Relaxed structures from a DFT study of interstitial H near the interface of amorphous Al2O3 on amorphous In3GaZn2O8

They can include metastable forms and reference structures, such as a clean host or a free molecule. Learned potentials proposed many of the starting structures, and made any amorphous part.

A periodic cell (Al104Ga20HIn60O316Zn40, charge -1), relaxed in HSE06:
541
Lattice="11 11 0 -11 11 0 0 0 26.1985" pbc="T T T"
O -3.459 9.462 0.237
O 7.543 9.465 0.249
O 0.331 10.053 0.201
O 0.337 21.065 0.203
In -2.749 3.521 0.391
In -2.745 14.518 0.385
O -5.457 7.187 0.617
O 5.54 7.181 0.617
In 2.586 3.75 0.653
In 2.586 14.751 0.652
Zn -4.073 11.219 0.798
Zn 6.928 11.225 0.799
Zn -7.402 11.342 0.762
Zn 3.601 11.334 0.768
O -1.755 5.165 1.028
Ga -5.253 5.302 1.042
O -1.751 16.162 1.029
Ga -5.251 16.296 1.047
In 3.47 7.461 1.092
O 1.314 7.705 1.134
In -1.617 9.082 1.074
O -5.006 14.188 1.135
O 5.997 14.192 1.136
In 3.472 18.466 1.087
O 1.321 18.712 1.129
In -1.611 20.094 1.082
O 3.876 5.218 1.415
In 0.104 6.003 1.413
O 3.876 16.222 1.411
In 0.105 17.012 1.401
Zn 0.063 2.407 1.613
Zn 0.062 13.409 1.603
O -1.809 2.258 1.709
O -7.726 9.676 1.74
O 3.272 9.668 1.746
O -1.81 13.254 1.708
Zn -9.663 9.715 1.948
Zn 1.334 9.704 1.948
O -7.697 13.033 1.915
O 3.307 13.028 1.916
O 1.056 3.97 2.268
O 1.058 14.966 2.261
O -1.537 7.485 2.402
O -5.132 11.123 2.43
O 5.868 11.124 2.432
O -1.529 18.484 2.395
O -2.136 10.487 2.579
O 8.868 10.496 2.586
O -10.127 11.795 2.584
O 0.87 11.787 2.568
Zn -2.528 5.719 2.729
Zn -2.521 16.716 2.73
O -4.468 5.665 2.753
In -5.634 13.122 2.773
In 5.368 13.123 2.771
O -4.461 16.665 2.753
O -7.077 7.266 3.141
O 3.911 7.259 3.146
Zn 4.136 5.17 3.424
Zn 4.142 16.169 3.416
Zn -2.119 2.699 3.543
Ga -0.665 11.078 3.498
Ga 10.335 11.083 3.516
Ga -8.64 12.539 3.483
Ga 2.357 12.527 3.473
Zn -2.116 13.696 3.542
O 0.572 6.489 3.603
In -6.728 9.444 3.569
O 0.257 9.431 3.636
In 4.26 9.429 3.584
O 0.584 17.494 3.594
O 0.258 20.436 3.627
O -1.557 4.484 4.026
O -3.834 12.954 3.955
O 7.167 12.953 3.956
O -1.549 15.48 4.027
Ga -0.796 7.722 4.112
Ga -0.786 18.722 4.103
O -4.858 8.934 4.202
O 6.138 8.927 4.2
In -3.731 10.697 4.165
In 7.263 10.695 4.164
O -6.251 14.503 4.176
O 4.741 14.498 4.174
In 0.654 4.425 4.309
Zn 2.315 7.088 4.292
O 3.525 11.331 4.292
O -7.449 11.354 4.283
In 0.661 15.431 4.3
Zn 2.33 18.093 4.29
O -0.961 1.474 4.628
In -4.562 6.903 4.585
In 6.448 6.898 4.586
O -0.975 12.452 4.621
O 2.672 5.257 4.834
O 2.681 16.257 4.825
O 1.779 2.577 4.892
O 1.77 13.568 4.874
O -2.456 7.131 4.998
O -2.448 18.139 4.988
O -8.052 8.704 5.211
O 2.934 8.684 5.229
Zn 1.178 9.475 5.397
Zn 1.189 20.483 5.382
O -2.187 10.157 5.614
O 8.826 10.177 5.603
In -4.687 13.886 5.621
In 6.308 13.88 5.619
O -4.144 4.992 5.681
O -4.124 15.993 5.682
O -0.163 8.081 5.889
O -0.154 19.092 5.875
Zn -6.657 11.513 6.046
O -4.632 11.503 6.012
Zn 4.335 11.493 6.048
O 6.357 11.491 6.005
In -2.04 4.965 6.061
In -2.022 15.956 6.066
In 3.107 3.894 6.246
O 5.157 6.91 6.246
In 3.106 14.871 6.222
O 0.112 4.851 6.281
O -5.837 6.937 6.256
O 0.131 15.864 6.274
Zn 1.158 1.608 6.538
In -1.865 12.033 6.503
In 9.15 12.047 6.506
Zn 1.15 12.575 6.511
O -6.487 13.398 6.613
O 4.515 13.381 6.604
O -2.897 2.945 6.764
In -2.114 8.393 6.85
O -2.901 13.941 6.773
In -2.105 19.402 6.832
O 1.135 10.644 6.883
O -9.839 10.671 6.854
Zn 0.369 6.563 7.07
In 3.886 8.223 7.113
In -7.104 8.267 7.102
Zn 0.378 17.579 7.066
Zn -5.155 5.467 7.308
Zn -5.129 16.466 7.314
O -0.42 13.081 7.439
O -0.411 2.061 7.495
O -1.663 6.392 7.643
O 4.329 10.249 7.583
O -6.67 10.294 7.596
O -1.65 17.399 7.632
O 2.119 13.793 7.739
O 2.118 2.834 7.779
O 1.795 18.782 7.826
O 1.783 7.738 7.866
O 7.178 8.727 7.946
O -3.83 8.734 7.963
In 6.445 10.744 8.01
In -4.545 10.757 8.021
O 4.17 4.71 8.078
O 4.15 15.702 8.058
Ga 0.92 9.447 8.232
Ga 0.926 20.479 8.204
O -2.625 11.553 8.442
O 8.353 11.573 8.43
In -6.992 13.521 8.704
In 3.986 13.505 8.694
O -0.826 20.126 8.722
O -0.824 9.083 8.775
O -4.204 4.82 8.918
O 5.943 12.709 8.945
In -3.215 13.782 8.88
In 7.75 13.788 8.866
O -4.179 15.828 8.926
O -5.038 12.715 8.951
In 0.336 3.006 9.135
In 0.34 13.982 9.09
O -6.626 8.025 9.19
O 4.393 7.97 9.197
Zn -2.391 5.589 9.259
Zn -2.351 16.586 9.256
O -1.56 14.839 9.743
O -1.598 3.84 9.752
Zn 2.217 7.494 9.831
In -4.476 8.12 9.848
In 6.55 8.109 9.839
O -9.178 9.641 9.818
O 1.827 9.597 9.838
In 3.97 10.037 9.838
Zn 2.232 18.529 9.779
In -7.034 10.085 9.853
O 3.3 11.982 9.917
In 4.779 5.232 10.041
O -7.715 12.037 9.966
In 4.724 16.223 10.029
O 6.082 10.132 10.161
O -4.92 10.151 10.184
In 9.216 11.152 10.249
O -0.118 1.292 10.329
In -1.756 11.111 10.266
O -0.086 12.247 10.269
O 1.751 14.819 10.329
Ga -0.9 19.092 10.293
O 1.733 3.79 10.435
O -2.545 7.19 10.417
Ga -0.895 8.049 10.351
O -2.528 18.202 10.394
O 0.451 17.915 10.505
Zn 1.573 11.425 10.649
O 0.473 6.904 10.658
Zn -9.465 11.437 10.655
O -6.436 14.275 10.708
O 4.523 14.266 10.7
Zn -5.061 12.678 10.945
O -3.033 12.719 10.924
Zn 5.882 12.678 10.94
O 7.92 12.731 10.934
O 3.137 17.352 11.012
O 3.166 6.324 11.057
O -5.064 6.502 11.118
O 5.984 6.503 11.149
O -1.198 9.502 11.535
O -1.195 20.546 11.485
Ga -8.064 13.847 11.579
Ga 2.877 13.906 11.574
In 1.274 16.373 11.77
In 1.362 5.35 11.899
In -1.869 3.035 11.959
O -7.271 9.542 12.006
O 3.699 9.509 11.997
In -1.775 13.963 11.983
Zn -3.225 6.472 12.182
Zn -3.142 17.447 12.173
In -6.581 7.46 12.299
In 4.462 7.466 12.303
O -8.929 12.369 12.294
O 2.094 12.387 12.276
O -0.251 4.065 12.521
O -0.021 14.76 12.518
O -3.138 4.609 12.7
O -4.81 8.491 12.75
O -5.627 12.207 12.701
O 5.308 12.199 12.693
O -2.981 15.591 12.661
O 6.181 8.546 12.76
Zn -5.468 10.309 12.781
Zn 5.486 10.321 12.789
O 2.807 15.251 12.793
O 2.892 4.161 12.859
O -1.002 1.46 13.331
Ga -1.097 8.979 13.333
O -1.002 12.27 13.273
Ga -1.101 20.032 13.289
O -2.328 7.595 13.535
O -2.342 18.675 13.478
Ga 0.828 1.476 13.611
Ga 0.813 12.467 13.565
O 0.409 16.946 13.645
In 2.45 9.431 13.655
In -8.517 9.508 13.668
O 0.612 19.542 13.744
O 0.601 8.384 13.768
O 0.883 5.693 14.039
O 3.394 7.526 14.018
O 3.341 18.547 14.003
Al -0.035 4.24 14.249
Ga -5.054 13.029 14.214
Ga 5.813 12.979 14.248
O -5.29 14.875 14.243
Al 0.118 15.289 14.219
Al -3.773 4.207 14.278
O 5.469 14.826 14.26
Al -3.454 15.217 14.316
Zn 3.865 4.446 14.4
O -3.243 13.419 14.445
O 1.366 10.964 14.529
O 7.622 13.458 14.461
Zn 3.584 15.425 14.483
In -3.895 8.516 14.622
In 7.127 8.569 14.615
O -9.619 11.021 14.58
O 0.981 2.904 14.75
O -4.645 10.463 14.678
O 6.331 10.511 14.694
O 9.396 9.991 14.82
O 0.903 13.801 14.805
O -1.593 9.922 14.862
Al 0.706 18.146 14.851
Al 0.735 7.1 14.994
H 1.814 15.92 15.006
O -1.453 15.454 15.129
In -1.811 12.079 15.232
In 9.112 12.139 15.231
O -1.408 4.442 15.343
O -3.748 5.615 15.417
O -3.673 16.684 15.388
O -7.903 9.429 15.725
O 3.056 9.378 15.732
O -0.825 18.292 15.836
O 4.073 5.782 15.911
O -0.812 7.247 15.893
Al -7.419 7.641 15.859
Al 3.641 7.635 15.863
O -5.712 12.582 15.937
Al -2.06 5.968 16.029
O -5.381 7.674 15.953
O 5.637 7.691 15.95
O 5.225 12.563 15.989
O 4.01 16.803 15.962
Al -1.974 16.941 15.98
O 1.931 6.879 16.238
Al 1.803 10.522 16.235
O 1.844 17.99 16.171
O 3.059 3.537 16.273
Al -1.248 8.952 16.336
Al -9.167 10.55 16.273
Al -4.84 11.061 16.302
Al 6.145 11.073 16.333
Al -1.238 19.998 16.289
Al 5.792 5.872 16.402
O 2.996 14.469 16.408
Al 1.249 2.648 16.513
Al -5.295 5.856 16.451
O -2.933 8.439 16.644
O 8.068 8.554 16.634
Al 1.235 13.619 16.569
Al 2.273 16.213 16.586
O -0.586 2.069 16.687
Al 2.417 5.197 16.714
O -3.162 11.398 16.792
O 7.823 11.443 16.799
O -0.627 13.01 16.752
O 0.292 9.706 16.932
O 2.037 12.098 16.916
O -8.907 12.163 16.89
O 0.283 20.76 16.929
Al -6.426 13.877 16.961
Al 4.523 13.863 17.022
O 0.72 4.327 17.056
O 0.573 15.273 17.114
O -5.251 15.202 17.229
Al -1.215 3.653 17.268
O 5.708 15.181 17.272
O -5.501 9.853 17.404
O 5.496 9.851 17.418
Al -1.213 14.585 17.373
Al -4.486 8.27 17.503
Al 6.544 8.292 17.503
O -2.123 5.229 17.645
O -2.102 16.18 17.58
O -2.968 13.899 17.816
O 8.047 13.925 17.781
O -7.177 7.779 17.855
O 3.856 7.756 17.874
O -4.419 6.419 17.991
O -4.373 17.435 17.97
Al -3.749 4.469 18.13
Al -3.725 15.471 18.12
O -8.421 10.282 18.226
Al -6.93 9.423 18.333
O 2.593 10.25 18.269
Al -3.077 12.245 18.337
Al 7.912 12.283 18.346
Al 4.084 9.406 18.358
O 2.473 16.347 18.373
O 2.571 5.314 18.468
O 4.193 13.005 18.503
O -6.777 13.053 18.457
Al 0.839 9.631 18.672
Al 2.526 12.119 18.739
Al -8.444 12.158 18.712
Al 0.814 20.644 18.665
O 1.445 2.588 18.814
O 1.418 13.571 18.812
Al 2.669 17.975 18.917
Al 2.7 6.977 18.956
Al 1.075 15.39 19.037
O -0.79 3.525 19.119
Al 1.094 4.39 19.051
O 1.318 8.013 19.17
O -4.528 11.634 19.166
O 6.472 11.649 19.178
O -0.829 14.502 19.202
O 1.304 19.031 19.169
O -4.204 8.558 19.256
O 6.805 8.567 19.261
O -0.856 9.111 19.263
O -0.869 20.123 19.271
O 0.044 5.784 19.44
O -1.685 11.901 19.374
O 9.316 11.928 19.365
Al -0.122 1.89 19.505
Al -0.13 12.872 19.534
O 0.027 16.778 19.472
O -10.24 11.227 19.556
O 0.766 11.215 19.566
Al -3.806 6.828 19.705
Al -3.803 17.835 19.698
O -3.538 4.762 19.885
Al -1.575 5.062 19.886
Al -0.352 7.459 19.903
O -3.529 15.772 19.877
Al -1.579 16.061 19.937
Al -0.36 18.468 19.909
O -2.092 6.831 20.028
Al -5.92 12.578 19.966
Al 5.057 12.564 20.001
O -2.095 17.834 20.033
O -6.49 9.402 20.13
O 4.521 9.392 20.152
Al -4.637 10.027 20.279
Al 6.366 10.033 20.287
Al -1.526 10.373 20.257
Al 9.467 10.396 20.252
O -7.652 11.92 20.397
O 3.313 11.904 20.451
O 3.415 17.8 20.514
O 3.417 6.816 20.558
O 1.819 4.345 20.902
O -5.086 6.429 20.892
O 5.916 6.428 20.883
O 1.835 15.328 20.88
O -5.105 13.873 20.975
O 5.885 13.865 20.99
O -3.041 10.226 21.056
O 7.958 10.248 21.063
O 0.424 1.931 21.259
Al -6.203 7.805 21.27
Al 4.813 7.805 21.298
O 0.428 12.918 21.279
Al -4.878 15.674 21.321
Al 6.119 15.669 21.324
Al -10.072 11.218 21.444
O -5.441 11.406 21.382
O 5.553 11.396 21.395
Al -7.223 10.522 21.467
Al 3.768 10.496 21.494
Al 0.943 11.208 21.455
O -1.186 4.657 21.59
Al 2.923 5.525 21.641
O 0.125 7.454 21.619
O 2.054 9.833 21.559
O -8.937 9.862 21.553
O -1.196 15.669 21.629
Al 2.92 16.524 21.617
O 0.114 18.472 21.626
O -0.604 10.425 21.736
O 10.389 10.436 21.735
O -4.872 8.836 21.96
O 6.149 8.825 21.976
Al 1.349 3.123 22.075
Al 1.359 14.124 22.07
O 4.339 4.604 22.219
O 4.335 15.61 22.218
Al -4.511 12.717 22.299
Al 6.493 12.712 22.311
Al 1.672 8.169 22.385
Al 1.669 19.179 22.377
Al 0.079 5.771 22.485
Al 0.076 16.783 22.503
O -7.407 8.273 22.569
O 3.605 8.293 22.587
Al -3.472 9.6 22.64
Al 7.537 9.611 22.647
O -2.854 13.313 22.693
O 8.151 13.318 22.692
O -3.841 4.871 22.836
O 1.855 6.323 22.797
O -3.843 15.872 22.839
O 1.852 17.325 22.773
Al -2.187 4.136 22.962
O -8.267 13.436 23.008
O 2.734 13.44 23.02
Al -2.2 15.119 22.977
O 0.601 4.062 23.321
O -7.041 10.936 23.28
O 3.956 10.934 23.298
O 0.611 15.066 23.317
Al -0.579 10.005 23.424
O -10.013 11.438 23.43
O 0.995 11.423 23.439
Al -0.576 21.017 23.423
O -2.057 8.914 23.458
Al -6.88 14.414 23.513
Al 4.12 14.421 23.515
O -2.051 19.925 23.467
O -3.989 11.102 23.559
O 7.005 11.106 23.563
O -1.229 5.898 23.727
O -5.44 13.395 23.688
O 5.561 13.402 23.695
O -1.21 16.912 23.759
O 0.708 8.809 23.858
Al -8.377 11.871 23.864
Al 2.625 11.878 23.879
O 0.716 19.825 23.857
O -6.029 6.448 24.115
O 4.974 6.453 24.104
Al -4.482 5.771 24.236
Al -6.896 7.915 24.199
Al 4.108 7.919 24.214
Al -2.483 12.505 24.249
Al -4.48 16.776 24.241
Al -5.611 10.814 24.327
Al 5.39 10.814 24.337
Al 8.534 12.533 24.255
Al -1.79 7.39 24.393
Al -1.787 18.402 24.405
O -1.673 3.374 24.597
O -1.195 11.322 24.558
O 9.808 11.334 24.562
O -1.675 14.372 24.598
O -3.482 7.128 24.827
O -5.653 9.111 24.799
O 5.347 9.114 24.819
O -3.48 18.133 24.835
Al 0.065 14.83 24.949
Al 0.064 3.827 24.957
Al 0.513 0.596 25.345
O 2.781 8.05 25.349
Al 0.511 11.59 25.345
O -7.007 14.388 25.298
O 3.994 14.392 25.302
O 2.784 19.055 25.341
O -8.668 11.612 25.541
O -4.415 4.638 25.594
Al 0.978 8.402 25.616
O 2.329 11.613 25.554
O -3.557 12.792 25.643
O 7.446 12.797 25.644
Al -5.333 13.576 25.589
Al 5.668 13.58 25.59
O -4.415 15.638 25.594
Al 0.984 19.415 25.615
O -0.781 7.769 25.782
Al -4.495 8.217 25.803
Al 6.509 8.219 25.816
O -5.827 11.757 25.821
O 5.175 11.761 25.829
O 0.426 13.309 25.842
O -0.775 18.786 25.79
O 0.433 2.311 25.851
O 1.01 4.918 25.972
O 1.012 15.918 25.968
